Relaxed structures: amorphous SiO2/HfO2 with an oxide layer of 75% Dy and 25% Bi

Each slab has the added oxide between SiO2 below and HfO2 above. Learned potentials melted, quenched and relaxed it. DFT then relaxed only its middle, for up to 12 steps.

A slab (Bi2Dy6Hf24O108Si24), relaxed in r2SCAN:
164
Lattice="10.5 0 0 0 10.5 0 0 0 29" pbc="T T F"
O 1.267 0.123 5.105
O 0.49 7.967 5.209
O 6.557 0.323 5.299
O 2.345 2.781 5.277
O 9.202 10.196 5.346
O 3.813 0.568 5.417
O 9.549 5.747 5.598
Si 2.338 1.19 5.734
O 5.148 8.707 5.706
Si 0.176 9.542 5.677
O 1.743 5.409 5.762
O 7.135 4.186 5.923
O 4.388 4.452 5.99
Si 0.481 6.482 5.995
O 7.004 6.656 6.018
Si 5.132 10.328 5.962
Si 2.765 4.144 6.132
Si 7.849 10.387 6.23
Si 8.097 5.47 6.298
Si 6.256 7.944 6.637
Si 5.749 4.013 6.813
O 7.51 8.94 6.901
O 1.971 1.234 7.318
O 0.181 9.492 7.291
O 5.652 2.505 7.367
O 7.8 0.941 7.492
O 5.297 0.058 7.588
O 0.517 6.892 7.569
O 2.685 3.723 7.702
O 8.501 5.274 7.874
O 5.387 7.601 7.968
Si 6.307 1.23 8.139
O 5.978 4.854 8.204
Si 2.272 2.344 8.448
Si 0.326 8.301 8.359
O 0.75 2.638 9.02
Si 7.341 5.246 9.007
O 1.606 8.795 9.252
O 9.598 8.22 9.367
Si 5.639 7.458 9.586
O 6.399 1.268 9.713
O 7.061 6.67 9.668
O 3.135 1.861 9.768
O 7.635 4.245 10.197
O 4.374 6.731 10.258
Si 0.079 2.075 10.367
O 0.508 0.511 10.471
O 5.966 8.709 10.595
Si 1.321 9.608 10.623
O 9.001 2.206 10.651
Si 9.752 7.725 10.925
O 10.117 6.206 11.05
Si 3.231 1.101 11.23
O 2.762 10.072 11.215
Si 6.33 1.146 11.306
Si 8.153 3.371 11.435
O 0.68 2.999 11.563
O 8.422 8.283 11.572
O 0.508 8.622 11.607
O 4.764 1.235 11.701
Si 4.225 6.383 11.87
Si 6.938 8.775 11.935
O 6.788 2.567 11.954
O 3.076 5.212 12.018
O 7.057 10.443 12.045
O 5.612 5.576 12.279
O 2.625 1.889 12.541
Dy 4.561 3.626 12.561
O 8.68 4.126 12.732
Dy 0.773 5.518 12.723
O 3.884 7.673 12.738
Si 1.102 2.405 13.047
O 6.718 8.107 13.365
O 0.109 1.42 13.773
Dy 7.46 5.781 13.8
O 1.189 3.726 13.954
O 9.493 6.529 13.977
O 1.597 6.875 14.205
Bi 2.696 8.655 14.249
O 5.168 3.802 14.415
Bi 8.185 10.027 14.659
O 6.121 0.015 14.954
Dy 9.732 3.182 15.218
O 7.776 4.339 15.486
Hf 0.012 6.954 15.65
O 8.25 1.431 15.935
O 8.61 8.44 15.948
Dy 6.069 2.773 15.973
O 10.355 5.067 16.091
O 1.519 8.406 16.136
O 4.186 8.928 16.118
Si 5.288 10.137 16.288
O 4.498 1.041 16.64
O 9.886 2.917 17.521
O 6.449 9.915 17.491
O 4.744 3.772 17.557
Dy 8.53 4.967 17.618
O 9.692 6.957 17.652
O 1.778 6.463 17.796
O 7.083 6.698 17.795
Hf 2.755 8.39 17.764
O 1.673 10.356 17.843
O 7.197 3.08 17.887
O 2.164 3.135 17.965
Hf 8.306 8.367 17.989
O 9.293 10.175 17.968
Hf 8.542 1.521 18.07
Hf 3.073 1.282 18.225
O 4.22 6.919 18.235
Hf 3.223 5.005 18.303
O 3.999 9.774 18.729
Hf 0.574 3.185 19.306
Hf 5.794 3.317 19.348
O 9.921 4.876 19.364
Hf 5.863 6.565 19.359
Hf 0.429 6.658 19.356
Hf 0.347 10.146 19.393
Hf 5.739 10.316 19.442
O 4.639 1.622 19.464
O 9.892 1.506 19.623
O 9.695 8.371 19.641
O 7.162 1.32 19.739
O 1.783 8.395 19.681
O 6.823 8.481 19.739
O 4.564 4.918 19.793
O 7.109 4.945 19.795
O 1.879 1.394 19.891
O 1.89 4.928 19.863
O 0.697 3.178 21.486
O 5.944 3.184 21.492
O 0.689 6.682 21.49
O 5.941 6.678 21.477
O 0.691 10.173 21.492
O 5.944 10.174 21.485
O 3.222 3.176 21.685
O 8.47 3.18 21.68
O 3.215 6.678 21.678
O 8.468 6.681 21.689
O 3.219 10.176 21.68
O 8.469 10.181 21.693
Hf 2.106 1.427 21.971
Hf 7.357 1.431 21.976
Hf 2.105 4.927 21.969
Hf 7.354 4.931 21.97
Hf 2.101 8.428 21.974
Hf 7.356 8.43 21.97
Hf 4.69 3.178 23.075
Hf 9.941 3.18 23.069
Hf 4.691 6.677 23.062
Hf 9.939 6.679 23.077
Hf 4.69 10.175 23.067
Hf 9.942 10.179 23.079
O 0.735 1.429 23.442
O 5.983 1.427 23.443
O 0.734 4.931 23.442
O 5.984 4.934 23.442
O 5.983 8.424 23.438
O 3.543 1.425 23.498
O 8.795 1.436 23.504
O 3.543 4.929 23.495
O 8.792 4.928 23.499
O 0.733 8.43 23.452
O 3.543 8.427 23.494
O 8.791 8.43 23.504

A slab (Bi2Dy6Hf24O108Si24), relaxed in r2SCAN:
164
Lattice="10.5 0 0 0 10.5 0 0 0 30" pbc="T T F"
O 7.506 3.908 5.409
O 5.923 6.235 5.599
O 10.264 2.8 5.686
Si 8.931 3.667 6.195
O 4.933 3.802 6.242
Si 6.281 4.722 6.17
O 3.517 6.931 6.228
O 5.306 8.948 6.241
O 1.143 0.468 6.316
O 2.437 2.69 6.323
O 4.754 1.205 6.534
O 9.44 5.187 6.505
Si 5.055 7.336 6.464
Si 0.943 2.064 6.602
O 1.452 8.335 6.723
Si 3.985 2.627 6.871
O 1.377 5.684 7.048
Si 2.263 7.018 7.231
Si 4.836 10.209 7.199
Si 1.723 9.815 7.301
O 8.547 2.899 7.578
O 3.308 9.922 7.627
O 6.855 5.044 7.659
Si 10.419 5.594 7.726
O 5.298 7.05 8.052
O 0.447 2.175 8.171
O 3.798 2.827 8.476
O 10.167 6.987 8.503
O 5.816 10.239 8.505
Si 6.586 6.3 8.644
O 7.691 7.498 8.709
O 1.031 9.946 8.723
Si 9.658 3 8.756
O 2.628 7.058 8.811
O 10.247 4.505 8.909
Si 9.059 7.365 9.604
Si 5.529 0.255 10.049
O 9.217 2.378 10.114
Si 3.849 2.622 10.068
O 6.171 5.915 10.166
O 9.566 8.808 10.195
Si 0.602 9.456 10.184
O 4.075 1.025 10.27
Si 2.526 7.093 10.399
O 6.723 1.185 10.477
O 5.128 3.41 10.671
O 8.964 6.218 10.73
O 2.46 3.179 10.778
O 1.676 5.8 10.818
O 1.695 8.43 10.823
O 5.472 9.472 11.043
O 0.371 0.272 11.086
O 3.939 6.971 11.184
Dy 8.576 0.85 11.377
Si 5.422 6.407 11.512
O 7.699 4.065 11.636
Si 1.633 4.37 11.561
O 0.011 4.136 11.735
Si 9.05 4.999 11.838
Si 6.138 3.692 11.91
O 6.257 7.474 12.371
O 5.372 5.081 12.518
Si 6.069 9.089 12.501
O 7.491 9.785 12.844
Bi 0.97 1.061 12.945
O 6.081 2.501 12.985
O 2.235 4.543 13.062
O 9.492 1.443 13.337
O 9.127 5.601 13.299
O 4.958 9.338 13.649
O 0.313 9.658 13.598
Dy 0.594 5.69 14.256
Si 5.903 2.127 14.599
O 4.541 1.228 14.69
Dy 3.979 4.877 14.652
O 2.621 10.031 14.73
Dy 8.579 10.187 14.767
O 1.403 7.665 14.881
Si 1.187 9.265 14.927
Si 4.264 10.137 14.899
O 7.181 1.305 15.133
O 5.61 3.561 15.289
O 2.139 5.16 15.723
O 4.238 6.687 15.785
O 7.941 8.353 15.908
O 9.849 5.373 15.976
O 0.229 9.938 16.074
Bi 8.31 3.912 16.158
O 4.837 9.575 16.275
Dy 5.951 7.591 16.746
Hf 2.36 6.921 16.774
O 7.369 5.666 16.857
Hf 9.128 7.046 17.017
O 0.487 7.506 17.334
O 2.509 8.856 17.562
O 8.626 3.458 18.215
Hf 0.618 9.656 18.191
O 9.041 8.67 18.429
O 2.686 3.383 18.575
O 2.668 6.218 18.597
O 6.037 8.798 18.561
Dy 4.096 10.134 18.569
O 6.046 0.897 18.7
O 5.692 3.673 18.691
O 5.631 6.255 18.711
O 9.416 0.631 18.779
O 9.016 6.127 18.798
O 1.96 0.549 18.861
Hf 7.313 4.931 19.079
Hf 7.602 10.084 19.137
Hf 4.032 4.694 19.187
Hf 9.13 2.259 19.979
O 0.659 8.672 19.978
Hf 2.415 2.159 20.087
O 3.913 8.586 20.131
Hf 5.781 2.23 20.231
Hf 9.365 7.465 20.249
Hf 2.254 7.348 20.268
Hf 5.727 7.584 20.262
O 0.487 2.406 20.458
O 7.516 3.459 20.45
O 4.091 0.892 20.569
O 7.581 8.689 20.589
O 7.601 0.925 20.707
O 4.084 3.416 20.705
O 7.411 6.159 20.707
O 0.528 6.254 20.743
O 4.01 6.117 20.757
O 2.277 2.054 22.369
O 5.778 2.058 22.369
O 9.278 2.053 22.37
O 2.276 7.302 22.353
O 5.774 7.306 22.352
O 9.28 7.302 22.356
O 2.277 4.772 22.553
O 5.779 4.777 22.556
O 9.281 4.772 22.551
O 2.277 10.027 22.56
O 5.779 10.03 22.563
O 9.277 10.027 22.56
Hf 0.53 5.889 22.835
Hf 4.027 5.888 22.834
Hf 7.531 5.888 22.832
Hf 0.527 0.641 22.852
Hf 4.027 0.641 22.851
Hf 7.529 0.642 22.853
Hf 2.276 8.548 23.942
Hf 5.777 8.549 23.942
Hf 9.277 8.55 23.943
Hf 2.278 3.304 23.951
Hf 5.779 3.306 23.951
Hf 9.28 3.306 23.95
O 0.531 2.007 24.327
O 4.029 2.006 24.326
O 7.529 2.009 24.328
O 0.531 7.253 24.311
O 4.026 7.251 24.31
O 7.526 7.254 24.306
O 4.027 4.449 24.367
O 0.528 4.451 24.369
O 7.531 4.451 24.366
O 0.525 9.694 24.373
O 4.026 9.692 24.371
O 7.528 9.694 24.375

A slab (Bi2Dy6Hf24O108Si24), relaxed in r2SCAN:
164
Lattice="10.5 0 0 0 10.5 0 0 0 29" pbc="T T F"
O 0.204 5.249 5.156
O 2.096 7.242 5.29
O 9.776 2.42 5.411
O 10 7.893 5.512
O 7.37 8.236 5.495
O 7.091 1.838 5.557
O 4.869 7.239 5.626
O 8.949 10.359 5.62
Si 0.604 6.722 5.777
Si 8.625 1.405 6.043
Si 10.411 3.842 5.993
Si 3.409 7.758 6.134
Si 8.78 8.806 6.093
O 4.255 3.054 6.162
O 3.461 9.398 6.159
Si 6.324 7.329 6.347
Si 5.748 2.313 6.444
O 7.015 5.874 6.537
O 1.421 3.504 6.576
O 9.135 4.276 6.906
O 5.224 0.851 6.965
Si 2.862 2.906 7.083
Si 3.783 0.12 7.19
O 2.651 1.291 7.152
O 6.499 3.457 7.316
Si 7.624 4.631 7.36
O 0.657 6.54 7.394
O 3.221 7.095 7.613
O 8.755 1.414 7.686
O 8.639 8.682 7.742
O 6.136 8.044 7.811
Si 1.826 6.92 8.436
O 3.176 3.6 8.541
Si 7.291 8.768 8.701
O 3.758 9.966 8.651
O 7.843 4.937 8.924
O 7.026 10.352 8.949
Si 8.083 1.093 9.139
O 1.628 8.385 9.09
O 7.204 2.364 9.598
O 1.859 5.94 9.652
Si 2.779 9.331 9.762
Si 2.888 3.494 10.139
Si 7.432 3.866 10.114
O 7.457 8.047 10.13
O 9.171 0.898 10.338
O 1.802 10.469 10.368
O 1.324 3.753 10.59
O 3.217 2.08 10.82
O 3.711 4.682 10.845
Si 1.148 5.322 10.949
O 3.701 8.758 10.918
O 6.152 4.275 10.966
O 10.102 5.876 10.997
O 8.616 3.869 11.214
O 5.445 6.734 11.318
Si 2.252 0.974 11.545
Si 6.856 7.499 11.513
Si 5.006 5.186 11.632
Si 9.759 0.84 11.865
O 0.755 1.489 11.973
Si 9.019 5.201 12.016
O 7.881 6.381 12.152
O 1.664 5.808 12.379
O 9.49 9.885 12.497
Bi 0.857 7.829 12.568
O 6.768 8.553 12.741
O 2.982 0.362 12.802
Dy 4.477 9.354 12.827
O 9.078 1.794 13.076
O 4.838 5.039 13.219
O 9.362 4.934 13.548
O 2.779 7.94 13.461
O 5.779 0.596 13.729
Bi 0.169 2.999 14.042
Dy 7.972 0.048 14.061
O 10.373 7.306 14.304
Dy 7.987 7.089 14.437
Si 3.072 7.774 15.036
O 4.619 8.309 14.994
Si 5.648 1.503 15.071
O 4.754 2.887 15.145
Hf 4.88 4.963 15.197
O 1.442 1.615 15.329
O 6.561 5.81 15.403
O 7.202 1.789 15.471
O 3.061 6.197 15.552
O 7.237 9.027 15.589
O 9.539 10.244 15.722
O 2.163 8.878 15.771
O 9.82 3.608 15.877
Dy 0.259 5.78 16.065
O 4.87 0.581 16.207
Hf 1.015 10.415 16.193
O 8.961 6.991 16.404
Hf 5.405 9.105 16.663
Dy 3.349 2.392 17.023
Dy 8.411 2.56 17.242
O 4.427 4.51 17.234
Hf 8.591 9.178 17.301
O 1.336 7.037 17.528
O 1.844 4.218 17.567
O 4.274 7.563 17.612
O 2.11 0.725 17.707
O 7.562 0.348 17.844
O 7.116 4.272 17.762
O 6.82 7.874 17.752
Hf 3.117 5.94 17.98
Hf 8.067 6.089 18.024
O 10.456 9.803 18.029
O 9.753 5.05 18.242
O 4.911 9.695 18.587
O 10.105 2.232 18.705
O 4.805 2.261 18.701
O 9.199 7.744 18.838
Hf 0.676 3.976 19.199
Hf 5.696 4.048 19.175
Hf 0.622 7.774 19.237
Hf 0.907 0.725 19.283
Hf 6.143 0.65 19.309
Hf 5.569 7.742 19.362
O 4.481 5.809 19.491
O 1.681 5.91 19.735
O 7.001 6.041 19.745
O 1.921 2.434 19.813
O 7.083 2.476 19.778
O 1.723 9.361 19.834
O 6.955 9.332 19.922
O 0.591 0.656 21.427
O 5.839 0.655 21.428
O 0.59 4.154 21.425
O 5.839 4.155 21.43
O 0.589 7.661 21.427
O 5.84 7.654 21.426
O 3.119 0.659 21.622
O 8.368 0.653 21.627
O 3.118 4.158 21.624
O 8.366 4.152 21.624
O 3.117 7.66 21.619
O 8.367 7.656 21.625
Hf 2.004 2.408 21.91
Hf 7.253 2.402 21.913
Hf 2.004 5.91 21.907
Hf 7.254 5.904 21.912
Hf 2.001 9.409 21.908
Hf 7.253 9.405 21.913
Hf 4.587 0.656 23.013
Hf 9.841 0.654 23.015
Hf 4.59 4.157 23.015
Hf 9.841 4.153 23.011
Hf 4.587 7.658 23.01
Hf 9.84 7.657 23.013
O 0.635 2.408 23.383
O 3.442 2.409 23.439
O 5.884 2.405 23.387
O 8.694 2.405 23.44
O 0.636 5.909 23.38
O 3.444 5.91 23.434
O 5.886 5.909 23.386
O 8.696 5.904 23.435
O 0.631 9.409 23.383
O 3.437 9.409 23.438
O 5.878 9.405 23.381
O 8.689 9.405 23.446

A slab (Bi2Dy6Hf24O108Si24), relaxed in r2SCAN:
164
Lattice="10.5 0 0 0 10.5 0 0 0 29" pbc="T T F"
O 7.592 0.254 5.16
O 5.003 0.852 5.15
O 8.409 8.034 5.165
O 2.281 0.068 5.436
O 10.147 10.115 5.386
O 7.334 5.437 5.537
O 4.732 4.597 5.6
O 6.743 2.852 5.706
Si 8.635 9.6 5.688
Si 6.46 1.243 5.82
Si 3.574 0.929 5.949
O 3.147 2.494 5.903
O 2.041 4.934 5.874
O 9.927 5.965 5.97
Si 8.407 6.592 5.996
Si 6.264 4.363 6.155
Si 3.355 4.049 6.288
Si 0.918 10.482 6.335
Si 0.693 5.272 6.741
O 0.814 1.424 7.057
O 8.428 9.501 7.297
O 3.861 0.274 7.424
O 6.341 0.931 7.413
O 0.218 3.897 7.406
O 7.872 6.981 7.488
O 0.94 9.397 7.538
O 5.873 8.886 7.604
O 6.105 4.55 7.787
O 3.555 4.084 7.914
O 1.153 6.205 7.969
Si 7.405 8.448 7.992
Si 0.314 2.493 8.147
Si 5.293 10.36 8.065
O 9.287 2.164 8.54
Si 4.897 4.13 8.828
Si 0.734 9.546 9.142
O 1.232 2.37 9.488
Si 1.339 6.705 9.505
O 2.901 7.097 9.528
O 7.74 8.447 9.567
O 9.92 10.361 9.571
O 5.267 2.862 9.739
O 0.522 8.066 9.742
O 5.135 10.447 9.66
Si 9.005 1.164 9.766
O 2.001 10.354 9.766
O 7.481 0.774 9.947
O 4.719 5.272 9.981
O 5.389 7.769 10.016
Si 4.219 6.763 10.344
Si 1.865 1.278 10.55
Si 6.249 0.234 10.803
O 1.002 5.769 10.832
Si 6.788 8.038 10.811
O 3.246 1.934 11.028
O 9.448 1.953 11.058
Si 4.709 2.511 11.241
O 7.19 6.841 11.731
O 6.593 9.422 11.672
O 5.676 1.336 11.831
O 1.13 0.952 11.942
O 3.942 6.957 11.934
O 8.307 4.035 12.046
Si 9.403 2.945 12.293
O 4.771 3.688 12.327
O 0.367 3.726 12.445
Si 0.874 5.253 12.381
Dy 6.652 5.035 12.666
O 2.359 5.249 13.13
O 10.446 6.187 13.384
Si 3.51 6.412 13.369
O 9.302 1.969 13.593
Hf 0.651 1.05 13.835
O 4.825 5.764 14.091
O 6.52 3.388 14.372
O 2.834 7.452 14.397
O 2.321 2.054 14.47
Dy 4.254 3.516 14.544
O 7.928 6.029 14.466
O 1.151 9.776 14.461
Si 9.502 6.183 14.733
Bi 3.019 9.605 15.308
Bi 7.141 1.897 15.527
O 9.848 7.567 15.63
O 10.152 5.08 15.769
O 0.021 1.453 15.855
Dy 6.295 6.303 15.905
O 2.641 4.384 16.018
Dy 1.63 6.451 16.017
O 5.017 1.739 16.173
Hf 1.673 2.489 16.335
O 5.297 4.509 16.36
O 5.201 8.032 16.431
O 2.447 8.393 16.9
O 2.389 0.708 17.135
Hf 9.454 8.116 17.545
O 8.04 2.787 17.583
O 7.974 6.538 17.616
O 8.198 9.749 17.647
O 0.345 2.997 17.841
Dy 9.755 0.971 17.888
Hf 4.079 4.561 17.852
Dy 9.486 4.68 17.927
O 2.871 6.215 17.885
O 2.893 2.909 18.01
Hf 4.301 1.328 18.071
O 0.25 6.627 18.092
Hf 4.213 7.924 18.084
O 0.284 9.442 18.23
O 5.342 6.074 18.523
O 3.98 9.873 18.487
O 6.121 0.875 18.847
O 5.251 3.185 18.862
Hf 2.001 10.032 19.194
Hf 7.074 2.707 19.368
Hf 7.027 6.559 19.44
O 5.9 8.321 19.401
Hf 7.216 9.828 19.412
Hf 1.549 2.896 19.549
Hf 1.655 6.199 19.53
O 0.666 1.099 19.569
O 7.951 4.643 19.74
O 0.393 4.621 19.753
O 2.663 8.08 19.834
O 8.468 8.078 19.822
O 8.373 1.113 19.905
O 3.138 1.25 19.921
O 3.004 4.661 19.922
O 1.884 2.889 21.549
O 1.88 9.884 21.549
O 7.133 2.892 21.56
O 1.881 6.393 21.553
O 7.129 6.395 21.566
O 7.127 9.888 21.562
O 4.411 6.388 21.747
O 4.413 2.888 21.75
O 9.66 2.89 21.754
O 9.658 6.39 21.754
O 4.409 9.886 21.755
O 9.656 9.886 21.758
Hf 3.299 1.137 22.032
Hf 8.548 1.138 22.044
Hf 3.297 4.638 22.032
Hf 8.545 4.639 22.047
Hf 3.294 8.136 22.035
Hf 8.541 8.138 22.049
Hf 0.638 2.886 23.137
Hf 5.882 2.887 23.144
Hf 0.632 6.387 23.14
Hf 5.877 6.387 23.147
Hf 0.636 9.884 23.139
Hf 5.881 9.886 23.147
O 1.931 1.134 23.503
O 7.178 1.139 23.515
O 1.931 4.633 23.506
O 7.177 4.635 23.521
O 1.931 8.14 23.513
O 7.177 8.142 23.527
O 4.735 1.139 23.566
O 9.991 1.138 23.567
O 4.734 4.64 23.564
O 9.99 4.64 23.568
O 4.734 8.134 23.566
O 9.988 8.135 23.571

A slab (Bi2Dy6Hf24O108Si24), relaxed in r2SCAN:
164
Lattice="10.5 0 0 0 10.5 0 0 0 29" pbc="T T F"
O 1.678 7.81 5.099
O 2.26 10.498 5.332
O 1.025 2.388 5.542
O 1.518 5.007 5.597
O 9.948 6.637 5.564
O 4.038 8.484 5.751
O 7.526 5.428 5.87
Si 1.042 6.544 5.881
Si 2.509 8.99 5.857
Si 2.102 1.363 6.207
O 3.497 2.172 6.197
O 5.216 6.1 6.232
O 5.747 3.474 6.272
Si 0.705 3.779 6.317
O 9.637 4.157 6.29
O 5.687 0.768 6.357
Si 9.001 5.64 6.419
Si 6.244 4.941 6.718
Si 4.978 2.168 6.812
Si 4.938 7.596 6.76
O 6.199 8.6 7.032
O 2.074 9.091 7.41
O 1.365 6.654 7.48
Si 6.011 10.142 7.498
O 1.629 1.094 7.756
O 0.963 3.523 7.919
O 8.922 6.267 7.911
O 4.189 7.248 8.128
O 7.383 0.137 8.166
O 9.574 1.588 8.215
O 6.573 4.87 8.325
Si 1.471 7.997 8.405
O 4.911 2.234 8.455
O 4.709 10.22 8.524
Si 0.591 2.062 8.559
O 10.448 8.305 8.832
Si 8.236 1.189 9.034
Si 7.645 6.204 8.973
O 7.737 7.878 9.192
O 3.22 4.982 9.296
Si 3.642 6.508 9.467
O 2.367 7.559 9.725
Si 9.087 8.714 9.679
O 7.635 2.392 9.862
Dy 3.633 3.038 9.899
O 8.857 10.347 9.99
O 1.072 2.171 10.055
Si 4.714 0.003 10.198
O 7.403 5.74 10.516
O 4.817 6.454 10.631
O 3.191 0.306 10.697
O 5.455 1.385 10.799
O 5.614 3.882 10.94
Si 6.576 2.536 11.117
O 9.436 8.024 11.091
O 5.468 9.34 11.087
Si 5.965 5.498 11.308
Si 0.734 2.591 11.593
O 2.31 3.087 11.872
O 10.147 3.673 11.856
O 0.439 1.158 12.316
O 7.444 2.549 12.465
Bi 2.029 10.283 12.52
Si 9.061 7.743 12.608
Si 5.926 9.252 12.673
O 6.115 5.651 12.879
O 7.564 8.613 12.895
O 8.663 6.301 13.129
O 6.167 0.174 13.33
Si 2.801 3.096 13.446
O 10.344 8.296 13.406
O 4.25 3.769 13.53
O 4.918 8.271 13.5
Dy 8.273 0.706 13.553
O 2.941 1.443 13.723
Dy 9.066 4.159 13.657
O 1.638 3.75 14.28
Dy 6.806 6.971 14.487
O 10.204 10.373 14.709
O 9.007 2.291 14.881
O 2.529 9.651 14.985
Bi 5.293 3.984 15.328
O 10.222 5.068 15.341
Hf 3.658 7.955 15.337
O 1.821 7.102 15.448
Hf 0.232 8.526 15.394
O 7.727 5.238 15.552
O 4.748 6.128 15.656
O 9.006 7.468 15.674
O 7.722 0.171 15.764
Hf 3.043 0.987 15.766
O 5.89 8.65 15.876
O 5.087 0.773 16.21
O 3.567 3.018 16.175
Dy 1.693 4.735 16.214
Si 9.097 5.895 16.153
Hf 9.68 0.968 16.28
Si 6.308 10.14 16.334
O 1.203 1.585 16.374
O 10.236 9.531 17.166
O 3.608 8.196 17.286
O 9.679 5.905 17.666
O 3.012 0.401 17.803
O 3.126 5.497 17.856
O 6.438 5.626 17.916
Hf 4.756 6.612 18.012
O 6.385 10.231 17.974
O 1.276 3.682 18.224
O 9.956 1.277 18.312
Hf 1.457 1.724 18.42
Hf 4.873 1.355 18.452
O 6.228 2.763 18.654
O 3.346 2.515 19.231
O 8.504 8.178 19.323
Hf 9.926 9.839 19.267
O 5.064 7.986 19.443
O 0.74 8.204 19.352
Dy 2.907 9.146 19.357
Hf 2.729 4.435 19.495
Hf 6.588 4.491 19.505
Hf 9.944 6.602 19.477
Hf 6.74 9.164 19.66
O 1.258 0.267 19.922
O 4.711 5.282 19.91
O 4.811 0.137 19.991
O 8.165 0.105 20.056
O 8.272 5.466 20.065
O 1.172 5.606 20.071
O 2.969 4.199 21.675
O 6.471 4.199 21.677
O 9.971 4.201 21.678
O 2.971 9.449 21.664
O 6.468 9.452 21.665
O 9.971 9.455 21.663
O 2.97 1.476 21.859
O 6.47 1.476 21.862
O 9.97 1.48 21.86
O 2.971 6.723 21.87
O 6.471 6.724 21.868
O 9.971 6.726 21.858
Hf 1.219 0.361 22.146
Hf 4.719 0.36 22.145
Hf 8.22 0.362 22.145
Hf 1.219 5.609 22.159
Hf 4.72 5.609 22.16
Hf 8.221 5.609 22.16
Hf 9.971 8.197 23.245
Hf 2.97 2.942 23.255
Hf 6.47 2.942 23.257
Hf 9.97 2.942 23.258
Hf 2.971 8.198 23.251
Hf 6.471 8.198 23.251
O 1.221 4.235 23.631
O 4.719 4.235 23.629
O 8.219 4.235 23.633
O 1.219 9.488 23.617
O 4.718 9.489 23.618
O 8.217 9.488 23.614
O 1.22 1.792 23.677
O 4.718 1.793 23.675
O 8.22 1.793 23.679
O 1.216 7.048 23.68
O 4.721 7.048 23.683
O 8.224 7.049 23.68

A slab (Bi2Dy6Hf24O108Si24), relaxed in r2SCAN:
164
Lattice="10.5 0 0 0 10.5 0 0 0 30" pbc="T T F"
O 0.426 2.668 5.485
O 3.056 2.138 5.607
O 5.72 2.302 5.55
O 8.345 2.953 5.638
O 6.562 4.777 6.116
Si 6.883 3.196 6.245
Si 9.728 3.36 6.346
Si 4.426 1.811 6.398
Si 1.737 2.535 6.441
O 4.343 6.039 6.44
O 10.031 4.957 6.471
O 3.531 8.483 6.518
O 1.696 6.511 6.619
O 4.562 0.267 6.774
Si 3.181 6.99 7.02
O 1.871 3.975 7.209
Si 5.746 5.693 7.165
Si 0.891 5.282 7.311
O 1.403 1.349 7.517
Si 4.098 9.515 7.641
O 6.633 6.939 7.653
O 4.299 2.592 7.821
O 6.863 2.815 7.84
O 9.836 2.84 7.9
O 9.449 0.381 8.375
Si 0.095 1.511 8.473
O 5.412 4.876 8.526
O 5.341 8.984 8.53
Si 5.512 3.273 8.64
O 3.284 7.019 8.655
O 7.892 8.933 8.702
O 0.522 5.616 8.849
O 2.936 9.624 8.793
Si 6.588 8.017 8.857
Si 2.679 8.215 9.584
Si 8.555 10.147 9.551
O 1.105 7.922 9.883
O 0.556 1.768 9.982
Si 0.275 6.533 10.132
O 5.517 2.916 10.2
O 9.215 6.822 10.345
O 6.629 7.264 10.286
O 7.235 0.209 10.35
O 9.743 10.098 10.765
O 3.457 8.362 10.999
Si 0.489 0.626 11.098
Si 7.818 6.496 11.136
O 1.929 10.416 11.223
O 7.533 4.962 11.398
O 4.626 0.257 11.459
O 0.849 5.883 11.501
Si 6.276 0.207 11.691
Si 3.361 9.799 11.77
Dy 6.198 3.499 12.123
O 0.238 1.366 12.502
O 6.393 9.322 12.504
O 6.772 1.45 12.583
O 7.942 7.277 12.569
Si 1.456 5.485 12.947
O 3.027 5.889 12.892
O 1.162 3.908 13.155
Bi 0.851 8.521 13.172
O 2.972 9.45 13.32
O 5.417 6.993 13.41
Si 6.726 8.001 13.373
Si 0.697 2.427 13.645
O 4.877 4.319 13.77
Si 4.356 5.849 13.843
O 0.827 6.509 14.088
O 9.857 2.531 14.55
O 1.797 1.828 14.649
Bi 8.149 1.188 14.776
O 7.292 3.104 14.845
O 7.214 8.479 14.816
O 0.662 9.283 14.991
O 3.867 6.026 15.398
Dy 2.846 10.484 15.414
O 7.677 5.778 15.451
O 4.445 1.304 15.582
Dy 4.178 3.325 15.888
Si 7.56 4.253 15.986
O 2.762 8.208 16.412
Hf 7.354 7.416 16.542
Dy 0.608 7.543 16.454
O 9.24 0.755 16.637
Dy 0.435 2.344 16.576
O 2.136 3.913 16.685
Si 3.931 7.1 16.662
O 5.389 7.727 16.71
O 8.956 3.966 16.812
O 6.088 4.215 16.779
O 9.14 8.313 16.812
O 1.64 0.579 17.237
O 3.676 6.156 17.999
O 0.451 6.017 18.216
Hf 8.993 9.925 18.169
O 7.558 6.044 18.304
O 7.271 0.514 18.408
O 7.247 8.593 18.438
O 0.61 8.775 18.447
O 4.062 0.714 18.511
O 4.059 3.539 18.488
O 0.436 3.39 18.575
Hf 2.187 4.639 18.572
Hf 5.832 4.609 18.825
Hf 9.21 4.672 18.81
O 3.938 8.732 18.753
Hf 2.321 10.016 18.812
O 7.506 3.58 18.898
Hf 5.635 10 19.023
O 9.72 0.851 19.508
O 5.619 6.211 20.048
Hf 0.443 7.396 20.006
Hf 7.5 7.353 20.046
Dy 7.613 1.867 20.105
Hf 4.015 2.111 20.063
O 2.185 6.175 20.111
Hf 3.871 7.295 20.12
O 2.156 0.935 20.203
Hf 0.524 2.171 20.201
O 9.248 6.17 20.228
O 2.261 3.479 20.44
O 9.144 8.702 20.379
O 5.626 0.859 20.466
O 9.373 3.428 20.587
O 5.578 3.469 20.552
O 2.142 8.695 20.569
O 5.78 8.672 20.594
O 0.457 2.303 22.221
O 3.96 2.303 22.217
O 7.467 2.3 22.221
O 7.463 7.55 22.212
O 0.457 7.554 22.21
O 3.958 7.555 22.211
O 0.455 4.828 22.412
O 3.957 4.827 22.414
O 7.46 4.827 22.413
O 0.457 10.081 22.404
O 3.961 10.081 22.407
O 7.46 10.078 22.402
Hf 2.205 3.713 22.703
Hf 5.708 3.715 22.704
Hf 9.207 3.71 22.707
Hf 2.207 8.966 22.691
Hf 5.709 8.964 22.694
Hf 9.208 8.96 22.69
Hf 0.457 1.046 23.8
Hf 3.96 1.05 23.799
Hf 7.461 1.043 23.8
Hf 0.456 6.302 23.796
Hf 3.955 6.303 23.797
Hf 7.458 6.3 23.799
O 2.21 2.34 24.174
O 5.707 2.341 24.174
O 9.209 2.337 24.182
O 2.205 5.153 24.227
O 5.707 5.155 24.226
O 9.206 5.151 24.23
O 2.204 7.594 24.163
O 5.704 7.595 24.169
O 9.208 7.593 24.169
O 2.208 10.399 24.219
O 5.712 10.399 24.223
O 9.207 10.394 24.22
